Relaxed surfaces of Ni6Zn3In (P21/m)

Miller indices refer to the conventional cell with roughly a = 7.6 Å, b = 3.8 Å, c = 8.3 Å, beta = 96.2°. A slab's termination, or an adsorbate's site, needn't be the most stable one. Unless it was free, the lattice is the bulk crystal's, which may come from another functional.

A (31-1) slab (10 In, 60 Ni and 30 Zn atoms), relaxed in PBEsol:
100
Lattice="9.0785 0 0 -3.6328 12.575 0 0 0 22.9317" pbc="T T F"
In 0.911 1.52 6.848
In 7.369 0.115 7.073
Zn -1.31 5.221 7.231
Zn 1.064 6.519 7.19
Zn 3.457 7.744 7.157
Zn 5.872 9.011 7.16
Zn 5.357 3.994 7.272
Ni 0.928 4.073 7.331
Ni 3.281 5.311 7.312
Zn -0.78 10.261 7.254
Ni 3.063 0.193 7.438
Ni 3.18 2.729 7.364
Ni 7.502 2.732 7.37
Ni 5.615 6.506 7.396
Ni -2.984 11.49 7.4
Ni 5.214 1.467 7.466
Ni -1.104 7.725 7.458
Ni 1.311 8.989 7.481
Ni 3.637 10.157 7.455
Ni 1.466 11.438 7.5
Ni 2.452 6.777 9.245
Ni 4.869 8.038 9.21
Ni 4.732 5.433 9.332
Ni 0.038 5.512 9.339
Ni -1.883 9.235 9.342
Zn 4.436 0.338 9.447
Ni 8.869 0.309 9.409
Ni 2.22 1.562 9.357
Ni 6.695 1.577 9.421
In -0.118 2.871 9.43
Ni 4.653 2.863 9.391
In 2.463 4.16 9.373
Ni 6.8 4.224 9.374
Zn 6.94 6.719 9.444
Zn 0.26 7.957 9.421
Zn 2.669 9.211 9.435
Zn 5.077 10.454 9.368
Zn -1.613 11.7 9.372
Ni 0.505 10.423 9.453
Ni 2.914 11.683 9.465
In 4.024 6.915 11.338
Zn 1.184 0.616 11.437
Zn 3.589 1.856 11.427
Zn 6.032 3.106 11.428
Ni 6.277 8.218 11.41
Ni 1.583 8.26 11.423
Ni 4.068 9.524 11.386
Ni -2.634 10.758 11.371
Ni -0.313 11.955 11.449
Ni 5.759 0.62 11.482
Ni 1.378 3.051 11.546
Ni 3.863 4.315 11.509
Ni -0.831 4.357 11.522
Ni 6.192 5.596 11.459
Ni -0.746 6.979 11.473
Zn -0.587 9.469 11.504
Zn 1.857 10.719 11.504
Zn 4.261 11.959 11.495
Ni 8.08 1.817 11.561
In 1.422 5.66 11.594
Ni 2.532 0.892 13.466
Ni 4.941 2.152 13.478
Zn 2.777 3.363 13.497
Zn 5.186 4.618 13.51
Zn -1.495 5.856 13.488
Ni 0.792 9.712 13.541
In 5.564 9.704 13.502
Ni -1.25 10.998 13.51
Zn 1.01 12.237 13.485
Ni -3.423 12.266 13.523
Zn 7.059 0.875 13.56
Zn 0.368 2.121 13.564
Ni 7.328 3.34 13.589
Ni 0.714 7.142 13.6
Ni 5.408 7.062 13.593
Ni -1.354 8.351 13.557
In 2.983 8.415 13.559
Ni 3.226 11.013 13.575
Ni 0.576 4.537 13.722
Ni 2.993 5.798 13.687
Ni 3.98 1.137 15.431
Ni 8.43 1.085 15.532
Ni 1.809 2.418 15.477
Ni 4.134 3.585 15.45
Ni 6.55 4.85 15.473
Ni -0.169 6.069 15.536
Ni 0.232 11.108 15.466
Ni 2.383 12.382 15.493
Ni 2.164 7.264 15.62
Ni 4.517 8.502 15.601
Ni -2.057 9.843 15.561
Ni 2.266 9.846 15.568
Zn 6.225 2.313 15.678
Zn 4.382 6.056 15.741
Zn 6.755 7.354 15.7
Zn 0.089 8.581 15.66
Zn -0.427 3.564 15.772
Zn 1.989 4.831 15.775
In -1.923 12.46 15.859
In 4.534 11.055 16.084

A (113) slab (10 In, 60 Ni and 30 Zn atoms), relaxed in PBEsol:
100
Lattice="8.5373 0 0 -4.2341 13.3717 0 0 0 22.9264" pbc="T T F"
In 6.797 2.505 6.83
Zn 2.48 2.704 7.141
In 6.738 5.488 7.073
Zn 2.422 5.449 7.203
Zn -1.8 10.561 7.188
Zn -1.74 13.284 7.17
Ni 4.553 1.278 7.291
Ni 4.523 4.118 7.293
Zn 2.454 8.103 7.275
Zn 2.497 10.74 7.335
Ni 0.324 11.903 7.328
Ni 0.447 1.28 7.436
Ni 0.379 4.043 7.443
Ni 4.523 6.778 7.414
Ni -1.819 8.063 7.422
Ni 2.626 13.277 7.385
Ni 0.358 6.829 7.52
Ni 4.594 9.33 7.453
Ni 0.321 9.359 7.477
Ni 4.685 11.983 7.464
Ni 2.857 1.377 9.236
Ni -1.315 11.961 9.25
Ni 2.85 4.078 9.256
Ni 2.938 6.702 9.342
In 0.961 13.255 9.333
Ni 7.326 1.39 9.368
Zn 0.822 2.725 9.382
In 5.074 2.808 9.375
Zn 0.824 5.43 9.444
Ni 5.082 5.414 9.355
Zn 5.141 7.944 9.404
Ni -1.292 9.268 9.353
Ni 3.028 9.332 9.435
Zn -3.357 10.618 9.42
Ni 0.949 10.615 9.388
Ni 3.124 11.93 9.44
Zn -3.386 13.348 9.391
Ni -1.264 4.141 9.458
Ni -1.302 6.705 9.473
Zn 0.851 8.085 9.534
Zn 3.44 5.276 11.334
Zn 7.667 0.052 11.433
Ni 1.16 1.403 11.39
Ni 3.371 2.749 11.4
Ni 1.266 4.021 11.412
Ni 5.589 6.59 11.412
Ni 5.575 9.268 11.425
In -0.709 10.579 11.417
Ni -3.055 12.059 11.408
In 3.33 0.112 11.509
Ni 5.583 1.423 11.502
Zn -0.871 2.758 11.469
Ni 5.569 4.101 11.515
Ni 1.355 6.67 11.515
Ni -0.75 7.942 11.526
Zn 3.491 7.933 11.458
Ni 1.461 9.288 11.536
Zn 3.491 10.639 11.494
Ni 1.442 12.004 11.519
Zn -0.819 5.415 11.592
Zn 1.77 2.606 13.392
Ni 1.672 0.076 13.538
Zn 5.978 0.072 13.506
Ni -0.407 1.359 13.492
Zn 6.018 2.747 13.522
Ni 3.923 3.986 13.453
Zn 1.797 5.261 13.483
Ni 3.884 6.55 13.469
Zn 1.798 7.966 13.544
Zn 1.773 10.714 13.536
Ni 3.8 12.132 13.487
Ni 3.913 1.423 13.573
Ni -0.317 3.989 13.584
Ni 6.076 5.277 13.571
In -2.453 7.883 13.551
Ni 3.832 9.301 13.559
In -2.574 10.808 13.594
Ni -0.23 6.613 13.67
Ni -0.236 9.314 13.69
Ni -0.298 12.101 13.676
Ni 2.3 1.332 15.45
Ni 2.263 3.862 15.407
Ni 6.564 1.361 15.473
Ni 4.439 2.628 15.504
Ni 6.635 3.913 15.512
Ni 2.242 6.648 15.483
Ni 2.174 9.411 15.49
Ni 4.298 10.786 15.541
Ni 2.239 12.079 15.462
Ni -1.902 6.573 15.633
Ni -1.932 9.413 15.635
Ni -1.938 12.16 15.599
Zn -4.111 13.323 15.592
Zn 4.421 0.13 15.738
Zn 0.166 2.588 15.652
Zn 0.198 5.242 15.723
Zn 0.141 7.987 15.785
Zn 0.126 10.779 15.757
In 4.42 5.203 15.854
In 4.361 8.185 16.097

A (010) slab (6 In, 36 Ni and 18 Zn atoms), relaxed in PBEsol:
60
Lattice="7.65 0 0 -0.8302 8.2078 0 0 0 23.8145" pbc="T T F"
In 3.296 0.888 6.885
Zn -0.383 7.336 7.041
Zn 6.233 2.535 7.099
Ni 5.843 0.075 7.246
Zn 1.51 3.989 7.184
Ni 0.836 1.597 7.349
Ni 4.509 5.726 7.304
Ni 1.959 6.436 7.282
Ni 3.909 3.374 7.388
Ni 6.837 4.92 7.353
Ni 4.815 1.762 9.018
Ni 2.359 2.462 9.024
Ni 6.003 6.585 9.046
Ni 0.971 8.165 8.982
Zn 7.13 0.834 9.107
Ni 0.012 3.245 9.064
Zn 5.339 4.222 9.141
Ni 2.944 4.817 9.079
Zn 0.62 5.676 9.115
In 3.543 7.301 9.069
In 3.25 0.943 10.939
Zn 6.197 2.535 10.95
Zn 1.506 3.97 10.95
Zn -0.329 7.364 10.942
Ni 5.843 0.05 10.977
Ni 0.818 1.633 10.962
Ni 3.876 3.402 10.971
Ni 6.834 4.944 10.979
Ni 4.489 5.729 10.968
Ni 1.997 6.423 10.972
Ni 4.822 1.785 12.842
Ni 2.331 2.478 12.846
Ni -0.015 3.264 12.835
Ni 2.944 4.806 12.844
Ni 0.977 8.157 12.838
Zn 7.149 0.843 12.873
Zn 5.314 4.238 12.865
Zn 0.623 5.673 12.865
Ni 6.002 6.575 12.852
In 3.569 7.265 12.876
In 3.277 0.907 14.746
Zn 6.2 2.532 14.699
Ni 3.876 3.391 14.735
Zn 1.481 3.985 14.673
Zn -0.31 7.373 14.708
Ni 5.849 0.043 14.832
Ni 0.817 1.622 14.768
Ni 6.808 4.962 14.75
Ni 4.461 5.746 14.79
Ni 2.004 6.445 14.797
Ni 2.911 4.833 16.426
Ni 4.861 1.772 16.532
Ni 2.311 2.482 16.511
Ni -0.017 3.287 16.461
Ni 5.983 6.611 16.465
Zn 5.31 4.219 16.63
Ni 0.977 8.133 16.568
Zn 0.587 5.673 16.716
Zn 7.203 0.872 16.773
In 3.524 7.32 16.929

A (112) slab (10 In, 60 Ni and 30 Zn atoms), relaxed in PBEsol:
100
Lattice="8.5373 0 0 2.6208 10.8921 0 0 0 26.9712" pbc="T T F"
Zn 2.459 9.803 7.348
Zn 2.404 7.225 7.583
Ni 4.514 8.371 7.588
Ni 8.808 8.46 7.622
Ni 6.688 7.25 7.795
In 6.719 4.687 7.862
Zn 2.402 4.671 8.029
Ni 4.504 5.979 8.011
Ni 8.865 6.064 8.09
In 6.779 1.776 8.154
Ni 4.517 3.4 8.384
Zn 2.467 2.027 8.461
Ni 8.896 3.379 8.532
Ni 4.566 0.686 8.89
Ni 0.42 0.693 8.963
Zn 5.124 10.279 8.955
Ni 9.428 10.238 9.13
Ni 7.182 8.977 9.315
Ni 3.04 8.96 9.509
Zn 5.156 7.579 9.732
Zn 9.371 7.755 9.818
Ni 2.941 6.348 9.895
Ni 7.234 6.364 9.999
Ni 5.092 5.077 10.163
Ni 2.863 3.758 10.305
Zn 9.376 5.121 10.25
Ni 7.284 3.853 10.474
Zn 0.836 2.461 10.683
In 5.091 2.545 10.691
Ni 2.869 1.116 10.774
Ni 7.332 1.16 10.905
In 7.843 10.568 11.162
Zn 3.468 10.693 11.17
Ni 5.544 9.356 11.34
Ni 10.013 9.328 11.532
Zn 3.501 7.982 11.701
Ni 7.773 8.003 11.713
Ni 5.582 6.639 11.938
Ni 9.9 6.759 12.031
Zn 3.439 5.332 12.104
Zn 7.712 5.525 12.289
Ni 1.27 4.13 12.453
Ni 5.58 4.221 12.563
Ni 3.361 2.866 12.652
Zn 7.667 2.899 12.714
Ni 1.167 1.56 12.915
Ni 5.594 1.636 13.067
Zn 7.663 0.245 13.189
In 3.347 0.319 13.257
Ni 3.798 9.79 13.404
Ni 8.299 9.762 13.567
In 6.128 8.341 13.714
Zn 10.35 8.414 13.782
Ni 3.882 7.024 13.904
Ni 8.309 7.1 14.056
Zn 1.809 5.761 14.257
Ni 6.115 5.794 14.319
Ni 3.896 4.439 14.408
Ni 8.206 4.529 14.518
Zn 1.764 3.134 14.683
Ni 8.113 1.9 14.94
Zn 6.036 3.328 14.867
Ni 3.894 2.021 15.033
Ni 1.703 0.657 15.258
Zn 5.975 0.677 15.27
Ni 10.62 10.224 15.439
Ni 6.552 10.196 15.631
Zn 8.628 8.859 15.802
In 4.254 8.984 15.809
Ni 2.144 7.5 16.066
Ni 6.607 7.544 16.197
In 4.385 6.115 16.28
Zn 8.64 6.199 16.288
Ni 2.191 4.806 16.497
Zn 8.637 3.538 16.721
Ni 6.613 4.901 16.666
Ni 4.384 3.583 16.808
Ni 2.242 2.296 16.972
Ni 6.535 2.312 17.076
Zn 8.642 0.905 17.153
Zn 4.319 1.081 17.24
Ni 9.056 10.592 17.462
Ni 4.915 10.575 17.656
Ni 2.669 9.314 17.841
Ni 9.056 7.966 18.008
Zn 6.973 9.272 18.016
Ni 4.91 7.974 18.081
Ni 9.116 5.281 18.439
Zn 7.009 6.633 18.51
Ni 4.959 5.26 18.587
In 2.697 6.884 18.817
Ni 9.148 2.596 18.881
Zn 7.074 3.989 18.942
Ni 4.971 2.681 18.96
In 2.757 3.973 19.109
Ni 2.788 1.409 19.176
Ni 0.668 0.199 19.35
Ni 4.962 0.289 19.383
Zn 7.071 1.435 19.388
Zn 9.638 9.749 19.624

A (001) slab (4 In, 24 Ni and 12 Zn atoms), relaxed in PBEsol:
40
Lattice="3.7898 0 0 0 7.65 0 0 0 30.6284" pbc="T T F"
Ni 2.842 6.555 7.543
In 2.842 4.014 7.82
Zn 0.947 0.381 7.989
Ni 2.842 1.648 8.849
Ni 0.947 5.605 8.879
Ni 0.947 3.168 9.482
Zn 2.842 7.045 9.794
Ni 0.947 0.881 10.426
Ni 2.842 4.65 10.409
Zn 2.842 2.343 11.128
Zn 0.947 6.138 11.318
Ni 0.947 3.753 11.844
Ni 2.842 0.022 12.112
Zn 0.947 1.454 12.816
Ni 2.842 5.295 12.754
Ni 2.842 2.799 13.559
Ni 0.947 6.815 13.668
In 0.947 4.373 14.326
Zn 2.842 0.494 14.496
Ni 0.947 1.814 15.302
Ni 2.842 5.836 15.326
Zn 0.947 7.156 16.132
In 2.842 3.277 16.302
Ni 2.842 0.835 16.96
Ni 0.947 4.851 17.069
Zn 2.842 6.196 17.813
Ni 0.947 2.355 17.874
Ni 0.947 7.628 18.516
Ni 2.842 3.897 18.784
Zn 2.842 1.512 19.31
Zn 0.947 5.307 19.5
Ni 0.947 3 20.219
Ni 2.842 6.769 20.202
Zn 0.947 0.605 20.834
Ni 2.842 4.482 21.146
Ni 2.842 2.045 21.749
Ni 0.947 6.002 21.78
Zn 2.842 7.269 22.64
In 0.947 3.636 22.809
Ni 0.947 1.095 23.086

A (21-1) slab (8 In, 48 Ni and 24 Zn atoms), relaxed in PBEsol:
80
Lattice="9.0785 0 0 3.8636 10.0521 0 0 0 24.5511" pbc="T T F"
Zn 1.135 0.682 7.286
Ni 5.811 0.906 7.493
Zn 3.599 2.007 7.456
Ni 8.098 1.921 7.742
Zn 6.013 3.278 7.697
Ni 1.349 2.99 7.926
In 10.502 5.54 7.996
In 4.039 6.956 7.991
Ni 3.786 4.358 8.122
Ni 8.24 4.283 8.194
Ni 6.199 5.599 8.378
Ni 8.34 6.785 8.635
Ni 10.638 8.045 8.747
Ni 6.306 8.063 8.72
Ni 4.02 9.325 8.921
Zn 8.515 9.273 8.925
Ni 2.628 0.546 9.17
Zn 7.106 0.359 9.351
Ni 4.942 1.694 9.555
Zn 9.464 1.619 9.681
Ni 7.3 2.835 9.901
Zn 2.799 2.875 9.858
Zn 5.175 4.112 10.077
Ni 9.698 4.055 10.161
Ni 2.914 5.252 10.342
Zn 7.574 5.28 10.372
Ni 5.355 6.523 10.497
Ni 9.82 6.5 10.568
In 3.005 7.76 10.824
Ni 7.775 7.786 10.786
In 5.587 9.069 10.977
Ni 9.914 9.065 11.122
Ni 4.021 0.26 11.301
Ni 8.393 0.252 11.438
Ni 1.803 1.51 11.643
Zn 6.251 1.452 11.692
Ni 4.194 2.725 11.853
Zn 8.668 2.658 11.968
Zn 1.983 3.876 12.2
Ni 6.492 3.895 12.151
Zn 4.345 5.122 12.351
Ni 8.914 5.103 12.4
Zn 6.739 6.34 12.584
Ni 11.213 6.273 12.698
Ni 4.525 7.488 12.909
Zn 9.156 7.546 12.859
Ni 7.014 8.746 13.113
Ni 11.385 8.738 13.25
Ni 9.356 9.985 13.429
In 4.605 9.981 13.574
In 3.323 1.238 13.727
Ni 7.631 1.213 13.765
Ni 5.587 2.498 13.983
Ni 0.973 2.475 14.054
Ni 3.414 3.746 14.209
Zn 7.832 3.718 14.179
Ni 5.709 4.943 14.39
Zn 10.231 4.886 14.474
Zn 3.529 6.123 14.693
Ni 8.106 6.163 14.65
Zn 5.942 7.379 14.87
Ni 10.465 7.304 14.996
Zn 8.3 8.639 15.2
Ni 3.701 8.452 15.381
Ni 6.172 9.725 15.63
Zn 10.756 9.777 15.626
Ni 9.101 0.935 15.831
Ni 4.769 0.953 15.804
Ni 7.066 2.213 15.916
Ni 9.208 3.399 16.173
Ni 2.543 4.64 16.429
Ni 7.167 4.715 16.357
In 2.289 2.042 16.56
In 4.905 3.458 16.555
Ni 4.979 6.008 16.625
Ni 7.309 7.078 16.809
Zn 9.394 5.721 16.854
Zn 2.73 6.991 17.095
Ni 9.596 8.093 17.059
Zn 5.193 8.317 17.265

A (10-1) slab (4 In, 24 Ni and 12 Zn atoms), relaxed in PBEsol:
40
Lattice="3.7898 0 0 0 10.6713 0 0 0 26.519" pbc="T T F"
Zn 0.947 5.923 7.327
Ni 2.842 4.517 8.02
In 0.947 2.738 8.143
Ni 0.947 8.158 8.444
Zn 2.842 6.717 8.96
Ni 2.842 1.227 9.058
Zn 0.947 10.406 9.26
Ni 0.947 5.007 9.57
Ni 2.842 8.975 9.847
Ni 2.842 3.374 10.114
Ni 0.947 7.213 10.569
Ni 0.947 1.826 10.661
Ni 2.842 5.544 11.15
Zn 2.842 0.342 11.255
Zn 0.947 4.005 11.744
Ni 0.947 9.564 11.702
In 2.842 7.874 12.2
Ni 2.842 2.517 12.401
Ni 0.947 6.208 12.912
Zn 0.947 1.038 13.01
Zn 2.842 4.745 13.509
Ni 2.842 10.245 13.607
Ni 0.947 3.265 14.118
In 0.947 8.579 14.319
Zn 2.842 1.777 14.775
Ni 2.842 6.89 14.817
Zn 0.947 5.441 15.264
Ni 0.947 0.239 15.369
Ni 2.842 3.957 15.858
Ni 2.842 9.24 15.95
Ni 0.947 2.409 16.405
Ni 0.947 7.479 16.672
Ni 2.842 0.776 16.949
Zn 2.842 6.047 17.259
Ni 0.947 4.556 17.461
Zn 0.947 9.737 17.559
Ni 2.842 8.296 18.075
In 2.842 3.044 18.376
Ni 0.947 1.266 18.499
Zn 2.842 10.53 19.192

A (001) slab (4 In, 24 Ni and 12 Zn atoms), relaxed in PBEsol:
40
Lattice="3.7898 0 0 0 7.65 0 0 0 30.8827" pbc="T T F"
Ni 0.947 1.68 7.554
In 2.842 3.409 7.945
Zn 0.947 7.021 8.13
Ni 2.842 0.878 8.869
Ni 0.947 4.752 9.152
Ni 0.947 2.377 9.732
Zn 2.842 6.204 9.721
Ni 0.947 7.642 10.492
Ni 2.842 3.857 10.596
Zn 2.842 1.502 11.211
Zn 0.947 5.336 11.492
Ni 0.947 2.948 12.031
Ni 2.842 6.83 12.164
Zn 0.947 0.615 12.889
Ni 2.842 4.486 12.937
Ni 2.842 1.98 13.662
Ni 0.947 6.002 13.818
In 0.947 3.56 14.492
Zn 2.842 7.309 14.581
Ni 0.947 0.964 15.385
Ni 2.842 5.025 15.497
Zn 0.947 6.33 16.302
In 2.842 2.43 16.391
Ni 2.842 7.638 17.064
Ni 0.947 4.01 17.221
Ni 0.947 1.503 17.946
Zn 2.842 5.375 17.994
Ni 0.947 6.809 18.719
Ni 2.842 3.041 18.851
Zn 2.842 0.654 19.391
Zn 0.947 4.488 19.672
Ni 0.947 2.133 20.286
Ni 2.842 5.998 20.391
Ni 2.842 3.613 21.151
Zn 0.947 7.436 21.161
Ni 2.842 1.237 21.731
Ni 0.947 5.112 22.014
Zn 2.842 6.619 22.753
In 0.947 2.581 22.938
Ni 2.842 4.31 23.329

A (10-1) slab (4 In, 24 Ni and 12 Zn atoms), relaxed in PBEsol:
40
Lattice="3.7898 0 0 0 10.6713 0 0 0 25.6968" pbc="T T F"
Zn 2.842 4.803 7.262
In 0.947 8.506 7.693
Ni 2.842 10.234 7.687
Ni 0.947 3.375 8.038
Zn 2.842 1.809 8.483
Ni 2.842 7 8.599
Zn 0.947 5.56 8.933
Ni 0.947 0.151 9.079
Ni 2.842 4.03 9.514
Ni 2.842 9.151 9.707
Ni 0.947 2.286 10.142
Ni 0.947 7.634 10.261
Ni 2.842 0.662 10.71
Zn 2.842 6.147 10.841
Ni 0.947 4.66 11.274
Zn 0.947 9.819 11.306
In 2.842 2.952 11.813
Ni 2.842 8.31 11.988
Ni 0.947 1.316 12.523
Zn 0.947 6.819 12.606
Zn 2.842 10.528 13.09
Ni 2.842 5.36 13.174
Ni 0.947 9.037 13.709
In 0.947 3.724 13.883
Ni 2.842 2.016 14.423
Zn 2.842 7.529 14.391
Zn 0.947 0.529 14.856
Ni 0.947 6.013 14.987
Ni 2.842 9.714 15.436
Ni 2.842 4.39 15.555
Ni 0.947 8.196 15.99
Ni 0.947 2.645 16.183
Ni 2.842 6.525 16.618
Zn 2.842 1.115 16.764
Ni 0.947 10.347 17.098
Zn 0.947 4.866 17.214
Ni 2.842 3.301 17.659
Ni 0.947 7.113 18.01
In 2.842 8.841 18.003
Zn 0.947 1.873 18.435

A (10-2) slab (6 In, 36 Ni and 18 Zn atoms), relaxed in PBEsol:
60
Lattice="3.7898 0 0 0 16.6356 0 0 0 24.0924" pbc="T T F"
In 2.842 6.829 6.822
Zn 2.842 3.317 7.173
Zn 2.842 10.195 7.28
Ni 0.947 4.995 7.353
Ni 0.947 8.604 7.448
Zn 2.842 16.485 7.402
Ni 0.947 1.641 7.474
Ni 2.842 13.133 7.52
Ni 0.947 11.685 7.56
Ni 0.947 14.722 7.555
Ni 2.842 1.704 9.041
Zn 0.947 3.346 9.125
Ni 2.842 4.944 9.115
Ni 0.947 16.544 9.091
In 0.947 6.753 9.247
Ni 2.842 14.799 9.172
Ni 2.842 8.564 9.262
Ni 2.842 11.61 9.344
Zn 0.947 10.085 9.378
Zn 0.947 13.209 9.353
In 2.842 16.618 10.922
Ni 0.947 1.751 10.979
Zn 2.842 3.327 10.983
Ni 0.947 4.922 11.022
Ni 2.842 6.673 11.054
Ni 0.947 14.858 11.143
Ni 0.947 8.415 11.191
Zn 2.842 13.286 11.189
Zn 2.842 10.034 11.292
Ni 0.947 11.665 11.28
Ni 2.842 4.972 12.813
Zn 0.947 6.602 12.801
Ni 2.842 1.778 12.95
Zn 0.947 3.351 12.904
Ni 2.842 8.222 12.902
Ni 0.947 9.964 13.039
Ni 2.842 11.714 13.07
Zn 0.947 13.31 13.109
Ni 2.842 14.886 13.113
In 0.947 0.018 13.171
Zn 2.842 3.428 14.739
Ni 0.947 5.027 14.749
Zn 2.842 6.551 14.714
Ni 0.947 8.073 14.83
In 2.842 9.883 14.845
Ni 0.947 1.837 14.92
Ni 2.842 0.092 15.001
Ni 0.947 11.693 14.977
Zn 2.842 13.291 14.968
Ni 0.947 14.933 15.051
Ni 2.842 1.914 16.537
Ni 2.842 4.951 16.532
Ni 0.947 3.504 16.572
Ni 2.842 8.032 16.644
Ni 2.842 14.996 16.618
Zn 0.947 0.152 16.69
Ni 2.842 11.641 16.739
Zn 0.947 6.441 16.812
Zn 0.947 13.32 16.92
In 0.947 9.808 17.271

A (013) slab (10 In, 60 Ni and 30 Zn atoms), relaxed in PBEsol:
100
Lattice="7.65 0 0 -0.8302 14.0225 0 0 0 25.8621" pbc="T T F"
In 3.242 10.457 7.493
Ni 4.534 12.653 7.473
Ni 4.544 0.843 7.643
Zn 2.188 1.197 7.896
Ni 2.24 12.898 7.953
Zn 1.329 3.804 8.121
Ni 1.546 8.655 8.163
Zn 0.342 6.468 8.306
Ni 0.819 10.964 8.36
Zn 6.904 8.94 8.549
Ni -0.033 13.322 8.572
Ni 0.021 1.888 8.774
Zn 6.14 11.416 8.8
In 4.295 4.691 8.896
Ni 6.811 4.393 8.952
Ni 5.769 6.866 9.211
Zn 5.359 13.991 9.233
Ni 5.362 2.349 9.261
Ni 4.765 9.506 9.472
In 3.3 7.429 9.558
Ni 3.759 0.246 9.737
Ni 2.798 2.757 9.733
Ni 3.857 11.899 9.662
Ni 1.775 5.369 9.949
Ni 2.374 9.91 10.028
Zn 1.514 12.281 10.24
Ni 0.837 7.867 10.338
Zn 1.457 0.777 10.427
Zn 0.507 3.342 10.634
Ni -0.044 10.335 10.582
Zn 7.189 5.884 10.865
Ni 6.792 12.821 10.895
Ni 6.829 1.32 11.115
Zn 6.217 8.398 11.116
Ni 5.796 3.921 11.228
Zn 5.312 10.89 11.409
Ni 4.469 13.299 11.542
In 4.378 1.773 11.601
Ni 4.814 6.455 11.562
In 3.257 4.43 11.833
Ni 3.865 8.862 11.805
Ni 2.982 11.249 11.955
Ni 2.353 6.871 12.078
Ni 2.041 13.726 12.157
Zn 1.486 9.249 12.275
Ni 1.807 2.288 12.369
Ni 0.864 4.822 12.584
Zn 0.609 11.736 12.594
Zn 0.521 0.228 12.835
Ni 0.02 7.305 12.793
Zn 7.129 2.845 13.027
Ni 6.8 9.79 13.07
Zn 6.211 5.359 13.268
Ni 5.956 12.273 13.278
Ni 5.843 0.785 13.493
Zn 5.334 7.847 13.587
Ni 4.779 3.37 13.705
Ni 4.467 10.224 13.784
Ni 3.838 5.846 13.907
In 3.563 12.665 14.029
Ni 2.955 8.233 14.057
In 3.272 1.299 14.261
Ni 2.351 3.796 14.32
Ni 2.006 10.64 14.3
Zn 1.507 6.205 14.453
Ni 1.023 13.174 14.634
Ni 0.821 1.753 14.747
Zn 0.603 8.698 14.746
Ni 0.028 4.274 14.967
Zn -0.369 11.212 14.997
Zn 6.313 13.753 15.228
Ni 6.864 6.76 15.28
Zn 6.193 2.296 15.435
Ni 5.982 9.228 15.524
Zn 5.306 4.814 15.622
Ni 4.446 7.186 15.835
Ni 5.045 11.727 15.913
Ni 4.852 0.316 16.129
Ni 3.891 2.827 16.125
Ni 2.963 5.196 16.2
In 3.52 9.666 16.305
Ni 2.054 7.589 16.391
Ni 2.288 0.724 16.602
Zn 1.461 3.104 16.63
Ni 1.051 10.229 16.651
Ni 0.009 12.702 16.911
In 2.525 12.404 16.966
Ni -0.021 1.185 17.088
Zn 0.68 5.679 17.063
Ni 6.853 3.773 17.29
Zn -0.084 8.155 17.313
Ni 6.001 6.131 17.503
Zn 6.478 10.627 17.556
Ni 5.273 8.44 17.699
Zn 5.491 13.291 17.741
Ni 4.58 4.197 17.909
Zn 5.462 1.876 17.966
Ni 3.106 2.23 18.219
Ni 2.286 4.443 18.389
In 3.578 6.638 18.369

A (100) slab (4 In, 24 Ni and 12 Zn atoms), relaxed in PBEsol:
40
Lattice="3.7898 0 0 0 8.2496 0 0 0 28.7626" pbc="T T F"
In 0.947 0.505 7.153
Ni 2.842 4.613 7.403
Ni 0.947 6.19 7.993
Ni 2.842 2.177 8.065
Zn 0.947 3.771 8.633
Ni 2.842 7.973 8.716
Ni 0.947 1.533 9.543
Zn 2.842 5.612 9.473
Ni 2.842 3.246 10.237
Zn 0.947 7.351 10.171
Zn 2.842 0.871 10.923
Ni 0.947 4.984 10.939
Ni 2.842 6.705 11.599
Zn 0.947 2.658 11.729
Ni 0.947 0.234 12.352
Zn 2.842 4.424 12.478
Ni 2.842 2.032 13.161
Ni 0.947 6.014 13.172
In 2.842 7.638 13.935
Ni 0.947 3.766 13.977
In 0.947 1.381 14.828
Ni 2.842 5.253 14.785
Ni 2.842 3.005 15.591
Ni 0.947 6.987 15.602
Zn 0.947 4.595 16.285
Ni 2.842 0.536 16.41
Zn 2.842 6.362 17.034
Ni 0.947 2.315 17.164
Ni 2.842 4.036 17.823
Zn 0.947 8.148 17.839
Ni 0.947 5.773 18.526
Zn 2.842 1.669 18.591
Ni 2.842 7.487 19.219
Zn 0.947 3.407 19.29
Ni 0.947 1.046 20.047
Zn 2.842 5.249 20.13
Ni 0.947 6.843 20.698
Ni 2.842 2.829 20.77
Ni 0.947 4.407 21.359
In 2.842 0.265 21.61
